Relaxed structures from a DFT study of N(CH3)2 adsorbed on Ru/Si-terminated CsCl-type RuSi(110)

They can include metastable forms and reference structures, such as a clean host or a free molecule. Learned potentials proposed many of the starting structures, and made any amorphous part.

A slab (C2H6NRu32Si32), relaxed in rev-vdW-DF2 with the first 32 atoms held:
73
Lattice="10.1525 0 0 -3.3842 9.5719 0 0 0 22.5" pbc="T T F"
Ru 0.846 1.196 6
Si 3.384 1.196 6
Ru 5.922 1.196 6
Si 8.46 1.196 6
Si 0 3.59 6
Ru 2.538 3.59 6
Si 5.076 3.59 6
Ru 7.614 3.59 6
Ru -0.846 5.982 6
Si 1.692 5.982 6
Ru 4.23 5.982 6
Si 6.768 5.982 6
Si -1.692 8.375 6
Ru 0.846 8.375 6
Si 3.384 8.375 6
Ru 5.922 8.375 6
Si 0 0 8.072
Ru 2.538 0 8.072
Si 5.076 0 8.072
Ru 7.614 0 8.072
Ru -0.846 2.393 8.072
Si 1.692 2.393 8.072
Ru 4.23 2.393 8.072
Si 6.768 2.393 8.072
Si -1.692 4.786 8.072
Ru 0.846 4.786 8.072
Si 3.384 4.786 8.072
Ru 5.922 4.786 8.072
Ru -2.538 7.179 8.072
Si 0 7.179 8.072
Ru 2.538 7.179 8.072
Si 5.076 7.179 8.072
Ru 0.839 1.2 10.086
Ru 5.919 1.189 10.091
Ru 2.53 3.591 10.108
Ru 7.586 3.59 10.077
Ru 4.259 5.948 10.119
Ru -0.826 5.997 10.051
Ru 0.851 8.385 10.087
Ru 5.924 8.361 10.09
Si 3.388 1.201 10.176
Si 8.465 1.189 10.172
Si -0.019 3.612 10.202
Si 5.074 3.598 10.214
Si 1.685 5.974 10.187
Si 6.795 5.965 10.198
Si -1.681 8.385 10.166
Si 3.378 8.371 10.178
Ru 2.538 0.028 12.117
Ru 4.239 2.382 12.133
Si 6.761 2.374 12.145
Ru 9.27 2.417 12.123
Ru -2.489 7.188 12.101
Ru 2.519 7.17 12.119
Ru 4.236 9.554 12.122
Ru 0.813 4.791 12.162
Ru 5.957 4.852 12.223
Si -0.009 7.177 12.25
Si 5.049 7.188 12.209
Si -0.002 0.011 12.269
Si 1.673 2.4 12.263
Si 3.373 4.777 12.29
Si 1.679 9.547 12.285
Si 8.444 4.72 12.701
N 7.278 4.778 14.153
H 7.447 6.914 14.302
H 7.285 2.694 14.594
C 7.235 6.028 14.936
C 7.11 3.655 15.092
H 6.239 6.17 15.385
H 6.09 3.661 15.507
H 7.999 6.004 15.735
H 7.838 3.746 15.919

A slab (C2H6NRu32Si32), relaxed in rev-vdW-DF2 with the first 32 atoms held:
73
Lattice="10.1525 0 0 -3.3842 9.5719 0 0 0 22.5" pbc="T T F"
Ru 0.846 1.196 6
Si 3.384 1.196 6
Ru 5.922 1.196 6
Si 8.46 1.196 6
Si 0 3.59 6
Ru 2.538 3.59 6
Si 5.076 3.59 6
Ru 7.614 3.59 6
Ru -0.846 5.982 6
Si 1.692 5.982 6
Ru 4.23 5.982 6
Si 6.768 5.982 6
Si -1.692 8.375 6
Ru 0.846 8.375 6
Si 3.384 8.375 6
Ru 5.922 8.375 6
Si 0 0 8.072
Ru 2.538 0 8.072
Si 5.076 0 8.072
Ru 7.614 0 8.072
Ru -0.846 2.393 8.072
Si 1.692 2.393 8.072
Ru 4.23 2.393 8.072
Si 6.768 2.393 8.072
Si -1.692 4.786 8.072
Ru 0.846 4.786 8.072
Si 3.384 4.786 8.072
Ru 5.922 4.786 8.072
Ru -2.538 7.179 8.072
Si 0 7.179 8.072
Ru 2.538 7.179 8.072
Si 5.076 7.179 8.072
Ru 7.591 3.565 10.044
Ru -0.823 6.007 10.044
Ru 0.84 1.202 10.091
Ru 5.918 1.186 10.094
Ru 2.535 3.588 10.088
Ru 4.233 5.983 10.088
Ru 0.851 8.385 10.094
Ru 5.928 8.369 10.091
Si 3.388 1.194 10.184
Si 8.46 1.199 10.178
Si -0.034 3.615 10.202
Si 5.077 3.591 10.182
Si 1.691 5.981 10.182
Si 6.802 5.957 10.202
Si -1.692 8.373 10.178
Si 3.381 8.377 10.184
Ru 2.524 0.002 12.124
Ru 4.238 2.395 12.127
Ru 9.276 2.428 12.13
Ru 0.846 4.782 12.134
Ru 5.923 4.79 12.134
Ru -2.507 7.144 12.131
Ru 2.531 7.177 12.127
Ru 4.244 9.57 12.124
Si 1.698 2.387 12.243
Si 5.071 7.185 12.243
Si 0 0 12.263
Si 5.076 0 12.258
Si 6.795 2.437 12.256
Si 3.384 4.786 12.273
Si -0.027 7.135 12.256
Si -1.692 4.786 12.931
N -1.693 4.784 14.68
H -0.919 2.831 14.818
H 7.689 6.739 14.821
C -1.246 3.654 15.474
C 8.01 5.912 15.476
H 8.091 3.278 16.119
H -0.394 3.934 16.121
H 7.153 5.63 16.116
H -1.331 6.283 16.129

A slab (C2H6NRu32Si32), relaxed in rev-vdW-DF2 with the first 32 atoms held:
73
Lattice="10.1525 0 0 -3.3842 9.5719 0 0 0 22.5" pbc="T T F"
Ru 0.846 1.196 6
Si 3.384 1.196 6
Ru 5.922 1.196 6
Si 8.46 1.196 6
Si 0 3.59 6
Ru 2.538 3.59 6
Si 5.076 3.59 6
Ru 7.614 3.59 6
Ru -0.846 5.982 6
Si 1.692 5.982 6
Ru 4.23 5.982 6
Si 6.768 5.982 6
Si -1.692 8.375 6
Ru 0.846 8.375 6
Si 3.384 8.375 6
Ru 5.922 8.375 6
Si 0 0 8.072
Ru 2.538 0 8.072
Si 5.076 0 8.072
Ru 7.614 0 8.072
Ru -0.846 2.393 8.072
Si 1.692 2.393 8.072
Ru 4.23 2.393 8.072
Si 6.768 2.393 8.072
Si -1.692 4.786 8.072
Ru 0.846 4.786 8.072
Si 3.384 4.786 8.072
Ru 5.922 4.786 8.072
Ru -2.538 7.179 8.072
Si 0 7.179 8.072
Ru 2.538 7.179 8.072
Si 5.076 7.179 8.072
Ru 5.946 1.221 10.045
Ru 0.823 8.351 10.045
Ru 0.849 1.197 10.088
Ru 2.544 3.583 10.091
Ru 7.619 3.599 10.094
Ru -0.851 5.973 10.094
Ru 4.224 5.989 10.091
Ru 5.92 8.375 10.088
Si 3.418 1.171 10.202
Si 8.46 1.195 10.182
Si -0.004 3.591 10.184
Si 5.077 3.587 10.178
Si 1.692 5.985 10.178
Si 6.772 5.981 10.184
Si -1.691 8.377 10.182
Si 3.35 8.401 10.202
Ru 2.538 0.004 12.134
Ru 4.262 2.358 12.131
Ru 9.299 2.392 12.127
Ru 0.86 4.784 12.124
Ru 5.908 4.788 12.124
Ru -2.531 7.181 12.127
Ru 2.507 7.214 12.13
Ru 4.23 9.567 12.134
Si 1.686 2.399 12.242
Si 5.082 7.173 12.243
Si 0 0 12.273
Si 6.742 2.349 12.256
Si -1.692 4.786 12.258
Si 3.384 4.786 12.263
Si 0.026 7.223 12.256
Si 5.076 -0.001 12.933
N 5.076 0 14.681
H 4.3 1.952 14.818
H 2.469 7.62 14.818
C 4.62 1.127 15.475
C 2.147 8.445 15.475
H 3.76 0.844 16.111
H 5.427 1.501 16.131
H 1.339 8.07 16.13
H 3.005 8.728 16.113

A slab (C2H6NRu32Si32), relaxed in rev-vdW-DF2 with the first 32 atoms held:
73
Lattice="10.1525 0 0 -3.3842 9.5719 0 0 0 22.5" pbc="T T F"
Ru 0.846 1.196 6
Si 3.384 1.196 6
Ru 5.922 1.196 6
Si 8.46 1.196 6
Si 0 3.59 6
Ru 2.538 3.59 6
Si 5.076 3.59 6
Ru 7.614 3.59 6
Ru -0.846 5.982 6
Si 1.692 5.982 6
Ru 4.23 5.982 6
Si 6.768 5.982 6
Si -1.692 8.375 6
Ru 0.846 8.375 6
Si 3.384 8.375 6
Ru 5.922 8.375 6
Si 0 0 8.072
Ru 2.538 0 8.072
Si 5.076 0 8.072
Ru 7.614 0 8.072
Ru -0.846 2.393 8.072
Si 1.692 2.393 8.072
Ru 4.23 2.393 8.072
Si 6.768 2.393 8.072
Si -1.692 4.786 8.072
Ru 0.846 4.786 8.072
Si 3.384 4.786 8.072
Ru 5.922 4.786 8.072
Ru -2.538 7.179 8.072
Si 0 7.179 8.072
Ru 2.538 7.179 8.072
Si 5.076 7.179 8.072
Ru 5.907 1.167 10.044
Ru 7.63 3.62 10.044
Ru 0.838 1.2 10.091
Ru 2.546 3.586 10.091
Ru -0.838 5.99 10.094
Ru 4.23 5.98 10.088
Ru 0.838 8.368 10.094
Ru 5.922 8.378 10.088
Si 3.387 1.197 10.178
Si 8.425 1.22 10.202
Si -0.003 3.589 10.178
Si 5.111 3.566 10.202
Si 1.689 5.985 10.184
Si 6.767 5.981 10.182
Si -1.689 8.373 10.184
Si 3.385 8.377 10.182
Ru 2.532 0.013 12.124
Ru 7.618 0.002 12.134
Ru 4.273 2.376 12.13
Ru 9.263 2.411 12.131
Ru 0.853 4.774 12.124
Ru 5.918 4.785 12.134
Ru 2.537 7.187 12.127
Ru 7.615 7.172 12.127
Si 3.377 4.789 12.242
Si -3.377 9.569 12.243
Si 5.109 0.04 12.256
Si 1.692 2.393 12.263
Si 8.428 4.747 12.255
Si 0 7.179 12.258
Si 5.076 7.179 12.273
Si 6.768 2.393 12.931
N 6.766 2.402 14.679
H 8.866 2.327 14.82
H 4.666 2.48 14.817
C 7.979 2.36 15.475
C 5.552 2.452 15.473
H 7.999 1.463 16.122
H 5.47 1.564 16.127
H 8.059 3.254 16.121
H 5.531 3.355 16.112

A slab (C2H6NRu32Si32), relaxed in rev-vdW-DF2 with the first 32 atoms held:
73
Lattice="10.1525 0 0 -3.3842 9.5719 0 0 0 22.5" pbc="T T F"
Ru 0.846 1.196 6
Si 3.384 1.196 6
Ru 5.922 1.196 6
Si 8.46 1.196 6
Si 0 3.59 6
Ru 2.538 3.59 6
Si 5.076 3.59 6
Ru 7.614 3.59 6
Ru -0.846 5.982 6
Si 1.692 5.982 6
Ru 4.23 5.982 6
Si 6.768 5.982 6
Si -1.692 8.375 6
Ru 0.846 8.375 6
Si 3.384 8.375 6
Ru 5.922 8.375 6
Si 0 0 8.072
Ru 2.538 0 8.072
Si 5.076 0 8.072
Ru 7.614 0 8.072
Ru -0.846 2.393 8.072
Si 1.692 2.393 8.072
Ru 4.23 2.393 8.072
Si 6.768 2.393 8.072
Si -1.692 4.786 8.072
Ru 0.846 4.786 8.072
Si 3.384 4.786 8.072
Ru 5.922 4.786 8.072
Ru -2.538 7.179 8.072
Si 0 7.179 8.072
Ru 2.538 7.179 8.072
Si 5.076 7.179 8.072
Ru 0.84 1.201 10.082
Ru 5.925 1.199 10.096
Ru 2.537 3.595 10.096
Ru 7.556 3.631 10.129
Ru 4.293 5.938 10.133
Ru -0.847 5.979 10.096
Ru 0.854 8.37 10.083
Ru 5.917 8.374 10.096
Si 3.381 1.193 10.168
Si 8.461 1.194 10.18
Si 0.003 3.59 10.18
Si 5.068 3.578 10.214
Si 1.69 5.983 10.181
Si 6.776 5.994 10.214
Si -1.69 8.38 10.168
Si 3.383 8.377 10.181
Ru 7.612 0.003 12.135
Ru 4.205 2.363 12.129
Ru 9.294 2.402 12.112
Ru 0.843 4.787 12.135
Ru -2.518 7.212 12.129
Ru 2.558 7.165 12.114
Ru -0.844 9.57 12.107
Si 6.764 2.358 12.207
Si -1.66 4.801 12.207
Si 3.352 4.763 12.213
Si 5.088 7.217 12.213
Si 0.011 0.04 12.294
Si 1.658 2.369 12.294
Ru 5.934 4.777 12.339
Si 0.036 7.202 12.293
Si 1.683 9.53 12.294
N 5.96 4.759 14.32
H 4.6 3.163 14.584
H 7.012 6.573 14.583
C 5.401 3.691 15.125
C 6.78 5.643 15.125
H 6.18 2.942 15.381
H 7.746 5.157 15.383
H 4.993 4.089 16.073
H 6.267 5.896 16.072
